Relaxed point defects in Zr2Ni3Si4 (Cmce)

Each is one defect in a periodic cell, named by the atoms that it adds and removes. Nearby atoms may have rearranged, and its site needn't be the most stable one. Unless it was free, the lattice is the bulk crystal's, which may come from another functional.

One Zr vacancy (Ni24Si32Zr15), relaxed in r2SCAN:
71
Lattice="2.5892 -6.8481 6.864 2.5892 -6.8481 -6.864 12.9461 -6.8481 0" pbc="T T T"
Ni 2.593 -6.844 -6.85
Zr 5.178 -8.274 -6.193
Ni 9.052 -10.572 -5.16
Si 11.653 -12.857 -5.147
Si 14.266 -12.803 -5.087
Ni 11.65 -10.58 -5.14
Zr 15.531 -15.079 -4.079
Zr 7.775 -8.279 -4.115
Si 5.18 -9.335 -3.57
Si 10.362 -9.344 -3.585
Ni 12.956 -13.707 -3.432
Ni 5.164 -6.861 -3.433
Si 13.052 -11.25 -3.311
Si 7.773 -11.201 -3.282
Zr 10.372 -12.261 -2.765
Ni 14.211 -16.828 -1.704
Si 11.661 -14.548 -1.728
Si 14.277 -14.53 -1.721
Ni 3.89 -9.979 -1.697
Ni 6.48 -9.969 -1.714
Ni 9.077 -9.969 -1.716
Ni 11.68 -9.97 -1.732
Si 3.838 -7.682 -1.718
Si 6.461 -7.697 -1.729
Si 9.06 -7.692 -1.715
Si 11.656 -7.692 -1.708
Ni 1.296 -3.151 -1.711
Zr 7.769 -12.271 -0.674
Zr 12.956 -12.256 -0.679
Zr 5.162 -5.408 -0.682
Si 5.183 -11.219 -0.152
Si 10.372 -11.195 -0.153
Si 2.588 -4.383 -0.199
Si 7.751 -4.355 -0.153
Ni 10.37 -13.693 -0.014
Ni 15.528 -13.722 0.039
Ni 7.754 -6.838 -0.015
Si 10.346 -16.192 0.14
Si 15.517 -16.168 0.137
Si 7.786 -9.32 0.135
Si 12.951 -9.326 0.163
Zr 12.946 -15.129 0.666
Zr 5.172 -8.27 0.665
Zr 10.361 -8.259 0.687
Ni 16.815 -17.39 1.655
Si 9.054 -12.856 1.711
Si 11.653 -12.84 1.712
Si 14.237 -12.838 1.72
Ni 9.066 -10.578 1.715
Ni 11.664 -10.56 1.718
Ni 14.245 -10.556 1.731
Ni 6.486 -10.539 1.655
Si 3.883 -5.995 1.716
Si 6.47 -5.997 1.712
Ni 3.871 -3.72 1.716
Si 6.446 -12.803 1.777
Zr 15.542 -15.139 2.772
Zr 7.756 -8.29 2.755
Si 5.175 -9.376 3.287
Si 10.348 -9.344 3.285
Ni 12.942 -13.69 3.434
Ni 5.183 -6.842 3.429
Si 7.664 -11.254 3.546
Si 12.941 -11.18 3.595
Zr 10.339 -12.259 4.094
Zr 2.588 -5.414 4.106
Ni 6.468 -10.003 5.137
Ni 9.028 -9.975 5.122
Si 3.887 -7.701 5.149
Si 6.477 -7.704 5.141
Zr 12.946 -12.269 6.196

One Ni vacancy (Ni23Si32Zr16), relaxed in r2SCAN:
71
Lattice="2.5892 -6.8481 6.864 2.5892 -6.8481 -6.864 12.9461 -6.8481 0" pbc="T T T"
Ni 2.598 -6.85 -6.86
Zr 5.176 -8.278 -6.182
Si 11.651 -12.858 -5.146
Si 14.264 -12.834 -5.136
Ni 9.058 -10.566 -5.146
Ni 11.641 -10.578 -5.144
Zr 15.55 -15.128 -4.114
Zr 7.762 -8.269 -4.113
Si 5.194 -9.359 -3.565
Si 10.348 -9.34 -3.577
Ni 12.95 -13.694 -3.432
Ni 5.182 -6.858 -3.437
Si 7.749 -11.179 -3.268
Si 12.956 -11.201 -3.287
Zr 10.355 -12.262 -2.757
Zr 2.594 -5.433 -2.745
Ni 14.241 -16.821 -1.716
Si 11.648 -14.547 -1.722
Si 14.243 -14.549 -1.717
Ni 3.877 -9.976 -1.727
Ni 9.062 -9.969 -1.715
Ni 11.654 -9.969 -1.721
Si 3.891 -7.703 -1.715
Si 6.479 -7.692 -1.717
Si 9.056 -7.697 -1.707
Si 11.654 -7.693 -1.714
Ni 1.299 -3.121 -1.716
Ni 6.457 -9.969 -1.622
Zr 7.765 -12.273 -0.684
Zr 12.95 -12.263 -0.677
Zr 5.181 -5.419 -0.681
Si 2.609 -4.34 -0.164
Si 5.199 -11.206 -0.095
Si 10.357 -11.197 -0.147
Si 7.771 -4.351 -0.147
Ni 10.348 -13.696 -0.004
Ni 2.594 -6.853 0
Ni 7.77 -6.813 -0.012
Si 10.334 -16.203 0.129
Si 15.524 -16.189 0.141
Si 12.952 -9.344 0.144
Si 7.777 -9.336 0.186
Zr 12.937 -15.127 0.675
Zr 5.2 -8.314 0.68
Zr 10.374 -8.273 0.68
Ni 16.81 -17.412 1.7
Si 14.243 -12.851 1.715
Si 6.478 -12.762 1.719
Si 9.041 -12.831 1.704
Si 11.647 -12.849 1.712
Ni 9.086 -10.559 1.727
Ni 11.665 -10.575 1.717
Ni 14.245 -10.577 1.709
Si 3.888 -6.01 1.715
Si 6.471 -5.994 1.715
Ni 3.882 -3.731 1.715
Zr 7.751 -8.312 2.75
Zr 15.527 -15.129 2.758
Si 5.175 -9.343 3.239
Si 10.371 -9.336 3.293
Ni 12.942 -13.697 3.434
Ni 5.176 -6.811 3.446
Si 7.754 -11.208 3.524
Si 12.947 -11.203 3.58
Zr 10.353 -12.258 4.097
Zr 2.584 -5.413 4.11
Ni 6.492 -9.976 5.046
Si 3.893 -7.699 5.144
Si 6.469 -7.699 5.145
Ni 9.069 -9.974 5.162
Zr 12.956 -12.258 6.198

One Si vacancy (Ni24Si31Zr16), relaxed in r2SCAN:
71
Lattice="2.5892 -6.8481 6.864 2.5892 -6.8481 -6.864 12.9461 -6.8481 0" pbc="T T T"
Zr 5.167 -8.283 -6.194
Ni 9.057 -10.557 -5.16
Si 11.686 -12.851 -5.148
Si 14.393 -12.83 -5.149
Ni 11.644 -10.572 -5.137
Zr 15.566 -15.134 -4.097
Zr 7.76 -8.261 -4.112
Si 10.347 -9.338 -3.574
Si 5.197 -9.351 -3.547
Ni 12.974 -13.691 -3.442
Ni 5.175 -6.871 -3.399
Si 7.758 -11.174 -3.278
Si 12.975 -11.217 -3.298
Zr 10.367 -12.26 -2.757
Zr 2.583 -5.454 -2.702
Ni 14.25 -16.821 -1.715
Si 14.242 -14.552 -1.707
Si 11.653 -14.54 -1.722
Ni 3.901 -9.997 -1.682
Ni 9.066 -9.968 -1.706
Ni 11.659 -9.976 -1.717
Si 3.893 -7.715 -1.692
Si 6.479 -7.69 -1.715
Si 9.059 -7.696 -1.706
Si 11.663 -7.693 -1.713
Ni 1.305 -3.129 -1.726
Ni 6.461 -9.977 -1.599
Zr 7.788 -12.29 -0.726
Zr 12.947 -12.258 -0.668
Zr 5.181 -5.413 -0.675
Si 2.607 -4.337 -0.152
Si 7.77 -4.345 -0.155
Si 10.343 -11.211 -0.133
Ni 10.334 -13.701 0.01
Si 5.261 -11.293 -0.046
Ni 2.593 -6.855 0.014
Ni 7.778 -6.805 -0.01
Si 10.331 -16.201 0.117
Si 15.525 -16.187 0.149
Si 12.963 -9.335 0.143
Si 7.784 -9.328 0.191
Zr 12.934 -15.123 0.679
Zr 5.211 -8.3 0.687
Zr 10.38 -8.266 0.683
Ni 16.834 -17.403 1.685
Si 8.921 -12.826 1.719
Si 11.618 -12.843 1.717
Si 14.235 -12.848 1.719
Ni 6.482 -12.552 1.721
Ni 9.075 -10.55 1.748
Ni 11.673 -10.566 1.711
Ni 14.25 -10.574 1.724
Si 3.896 -6.001 1.717
Si 6.49 -5.984 1.716
Ni 3.88 -3.715 1.719
Zr 15.531 -15.127 2.754
Zr 7.764 -8.3 2.751
Si 5.185 -9.34 3.237
Si 10.388 -9.328 3.288
Ni 12.942 -13.698 3.433
Ni 5.189 -6.813 3.436
Si 7.701 -11.288 3.481
Si 12.955 -11.204 3.589
Zr 10.365 -12.26 4.103
Zr 2.592 -5.409 4.105
Ni 6.492 -9.988 5.035
Ni 9.055 -9.979 5.12
Si 3.901 -7.703 5.126
Si 6.477 -7.707 5.142
Zr 12.953 -12.265 6.194
Ni 2.614 -6.869 6.837
